Relaxed structures: Fm-3m Cs2PbCl6(100) on I4/mmm Ca4Sb2O(001)

2 cells of Cs2PbCl6(100) on 5 of Ca4Sb2O(001), with [010] along [2-10]; the film is strained by +0.8% and +0.8% in the plane and −0.6% along its normal. The learned potential PET-MAD placed the film on the substrate, for up to three pairs of terminations. DFT then relaxed up to 6 Å on each side of the interface, with the rest of the substrate held and the rest of the film rigid, and the same atoms of each slab alone.

The interface (60 Ca, 48 Cl, 16 Cs, 15 O, 8 Pb and 30 Sb atoms), relaxed in r2SCAN+rVV10:
177
Lattice="4.679 9.358 0 -9.358 4.679 0 0 0 60.48" pbc="T T F"
Ca 0 0 7.739
Ca -4.679 4.679 7.739
Ca 0 4.679 7.739
Ca -4.679 9.357 7.739
Ca 0 9.357 7.739
Sb -2.343 2.341 7.975
Sb -7.022 7.02 7.975
Sb -2.343 7.02 7.975
Sb 2.336 7.02 7.975
Sb -2.343 11.699 7.975
O -4.679 4.677 10.208
O 0 4.677 10.208
O -4.679 9.356 10.208
O 0 9.356 10.208
O 4.679 9.356 10.208
Ca -4.678 2.338 10.265
Ca 0.001 2.338 10.265
Ca -7.02 4.676 10.264
Ca -2.341 4.676 10.264
Ca 2.338 4.676 10.264
Ca -4.678 7.017 10.265
Ca 0.001 7.017 10.265
Ca -2.341 9.355 10.264
Ca 2.338 9.355 10.264
Ca -4.678 11.696 10.265
Sb -2.34 2.34 12.532
Sb -7.018 7.019 12.532
Sb -2.339 7.019 12.532
Sb 2.34 7.019 12.532
Sb -2.34 11.697 12.532
Ca 0 0 12.954
Ca -4.679 4.679 12.954
Ca 0 4.679 12.954
Ca -4.679 9.358 12.954
Ca 0 9.358 12.954
Ca -2.34 2.34 15.708
Ca -7.018 7.019 15.708
Ca -2.339 7.019 15.708
Ca 2.34 7.019 15.708
Ca -2.34 11.697 15.708
Sb 0 0 16.13
Sb -4.679 4.679 16.13
Sb 0 4.679 16.13
Sb -4.679 9.358 16.13
Sb 0 9.358 16.13
Ca -4.679 2.339 18.394
O -2.34 2.34 18.394
Ca 0 2.34 18.394
Ca -7.018 4.679 18.394
Ca -2.34 4.679 18.394
Ca 2.339 4.679 18.394
O -7.018 7.019 18.394
Ca -4.679 7.019 18.394
O -2.339 7.019 18.394
Ca 0 7.018 18.394
O 2.34 7.019 18.394
Ca -2.34 9.358 18.394
Ca 2.339 9.358 18.394
Ca -4.679 11.697 18.394
O -2.34 11.697 18.394
Sb 0 0 20.658
Sb -4.679 4.679 20.658
Sb 0 4.679 20.658
Sb -4.679 9.358 20.658
Sb 0 9.358 20.658
Ca -2.34 2.34 21.08
Ca -7.018 7.019 21.08
Ca -2.339 7.019 21.08
Ca 2.34 7.019 21.08
Ca -2.34 11.697 21.08
Ca 0 0 23.834
Ca -4.679 4.679 23.834
Ca 0 4.679 23.834
Ca -4.679 9.358 23.834
Ca 0 9.358 23.834
Sb -2.34 2.34 24.256
Sb -7.018 7.019 24.256
Sb -2.339 7.019 24.256
Sb 2.34 7.019 24.256
Sb -2.34 11.697 24.256
O -4.681 9.367 26.206
O -4.672 4.699 26.322
O -4.669 14.02 26.251
Ca 0.021 2.276 26.524
Ca -4.683 2.379 26.515
Ca -2.37 4.676 26.502
Ca -0.015 7.025 26.478
Ca -6.965 9.34 26.518
Ca -2.391 9.377 26.527
Ca 2.373 9.357 26.496
Ca -4.67 11.7 26.506
Ca -7.01 4.691 26.568
O -0.001 4.655 26.58
Ca -4.679 7.043 26.568
O -0.003 9.374 26.567
Sb 2.267 7.003 28.705
Sb -2.314 2.299 28.783
Sb -2.307 7.075 28.786
Sb -2.319 11.727 28.794
Sb -6.994 7.01 28.896
Ca -0.005 4.618 28.952
Ca 0.006 9.386 29.018
Ca -4.479 4.774 29.522
Ca 4.528 9.194 29.673
Ca -4.756 9.721 29.895
Cl -4.921 11.89 31.563
Cl -3.493 4.979 31.948
Cs -0.043 6.305 32.447
Cs -6.623 3.661 32.697
Cl 1.408 8.724 34.07
Cl 2.503 5.018 34.177
Cl -9.068 5.098 34.428
Cl -1.05 3.949 34.634
Pb -5.641 12.075 34.564
Cl -5.613 6.146 34.734
Cl -2.268 7.35 34.656
Cl -3.267 10.797 34.716
Cl -4.365 2.71 34.847
Pb -3.336 5.039 34.878
Cs -2.071 1.464 37.175
Cs 0.227 6.225 37.231
Cl -7.99 7.389 37.241
Cl 3.557 7.399 37.162
Cs -4.533 8.625 37.191
Cl -0.954 9.699 37.249
Cs -6.903 3.833 37.271
Cl -3.265 5.076 37.383
Cl -4.539 2.653 39.785
Cl -0.921 3.807 39.789
Cl 2.479 4.992 39.785
Cl -9.092 5.088 39.789
Cl -5.694 6.275 39.79
Pb -7.986 7.38 39.789
Cl -2.074 7.428 39.789
Cl 1.324 8.614 39.79
Pb -0.968 9.719 39.789
Cl -3.261 10.826 39.789
Cl -7.985 7.382 42.33
Cl -0.966 9.722 42.33
Cs -2.138 1.531 42.368
Cs -6.817 3.87 42.367
Cl -3.306 5.04 42.406
Cs 0.201 6.21 42.367
Cs -4.477 8.55 42.368
Cl -5.646 12.058 42.406
Cl 0.14 0.313 44.944
Cl -4.413 2.749 44.948
Cl -1.015 3.935 44.949
Pb -3.307 5.04 44.948
Cl -5.6 6.147 44.948
Cl -2.2 7.332 44.944
Cl 1.418 8.486 44.948
Cl -6.753 9.767 44.948
Cl -3.355 10.954 44.949
Pb -5.647 12.059 44.948
Cs -2.136 1.527 47.504
Cl -3.309 5.042 47.489
Cs -4.476 8.546 47.504
Cl -5.648 12.06 47.489
Cs -6.813 3.868 47.577
Cs 0.205 6.207 47.577
Cl -7.983 7.379 47.625
Cl -0.965 9.718 47.625
Cl -4.503 2.628 50.147
Cl -0.909 3.815 50.145
Cl -9.127 5.11 50.15
Cl -5.705 6.262 50.147
Cl -2.109 7.45 50.15
Cl 1.313 8.601 50.147
Cl -6.843 9.646 50.147
Cl -3.249 10.834 50.145
Pb -7.986 7.379 50.161
Pb -0.968 9.718 50.161
Cs -2.137 1.526 52.401
Cs -4.476 8.544 52.401
Cl -7.988 7.379 52.719
Cl -0.97 9.719 52.719

The strained slab of Fm-3m Cs2PbCl6(100) alone (48 Cl, 16 Cs and 8 Pb atoms), relaxed in r2SCAN+rVV10:
72
Lattice="4.679 9.358 0 -9.358 4.679 0 0 0 34.56" pbc="T T F"
Cl -3.296 5.045 6.931
Cl -5.638 12.062 6.932
Cs -6.808 3.87 7.274
Cs 0.212 6.21 7.276
Cl -4.442 2.769 9.522
Cl -1.014 3.915 9.526
Cl -9.169 4.973 9.526
Pb -3.296 5.041 9.492
Cl -5.579 6.166 9.526
Cl -2.15 7.312 9.527
Cl 1.44 8.506 9.528
Cl -6.782 9.788 9.525
Cl -3.354 10.933 9.525
Pb -5.636 12.059 9.493
Cl -3.297 5.039 12.04
Cl -5.635 12.059 12.041
Cs -2.128 1.53 12.079
Cs -6.804 3.871 12.144
Cs 0.212 6.212 12.146
Cs -4.465 8.549 12.078
Cl -7.977 7.381 12.159
Cl -0.958 9.721 12.159
Cl -4.529 2.656 14.697
Cl -0.911 3.811 14.701
Cl 2.49 4.995 14.697
Cl -9.082 5.092 14.701
Cl -5.683 6.278 14.702
Pb -7.975 7.383 14.701
Cl -2.063 7.431 14.701
Cl 1.335 8.618 14.702
Pb -0.957 9.723 14.701
Cl -3.25 10.829 14.701
Cl -7.974 7.386 17.243
Cl -0.956 9.725 17.243
Cs -2.127 1.535 17.28
Cs -6.806 3.874 17.279
Cl -3.296 5.043 17.319
Cs 0.212 6.213 17.279
Cs -4.466 8.553 17.28
Cl -5.635 12.062 17.319
Cl 0.15 0.316 19.856
Cl -4.402 2.752 19.86
Cl -1.004 3.939 19.861
Pb -3.296 5.044 19.86
Cl -5.589 6.15 19.86
Cl -2.189 7.335 19.856
Cl 1.429 8.49 19.86
Cl -6.742 9.771 19.86
Cl -3.344 10.957 19.861
Pb -5.636 12.062 19.86
Cs -2.125 1.531 22.416
Cl -3.298 5.045 22.401
Cs -4.465 8.549 22.416
Cl -5.637 12.063 22.401
Cs -6.803 3.871 22.489
Cs 0.216 6.21 22.489
Cl -7.973 7.382 22.537
Cl -0.954 9.722 22.537
Cl -4.492 2.631 25.059
Cl -0.899 3.819 25.057
Cl -9.117 5.114 25.062
Cl -5.694 6.265 25.059
Pb -7.975 7.382 25.073
Cl -2.098 7.453 25.062
Cl 1.324 8.604 25.059
Cl -6.832 9.65 25.059
Pb -0.957 9.722 25.073
Cl -3.238 10.837 25.057
Cs -2.126 1.529 27.314
Cs -4.465 8.548 27.314
Cl -7.978 7.383 27.632
Cl -0.959 9.722 27.632
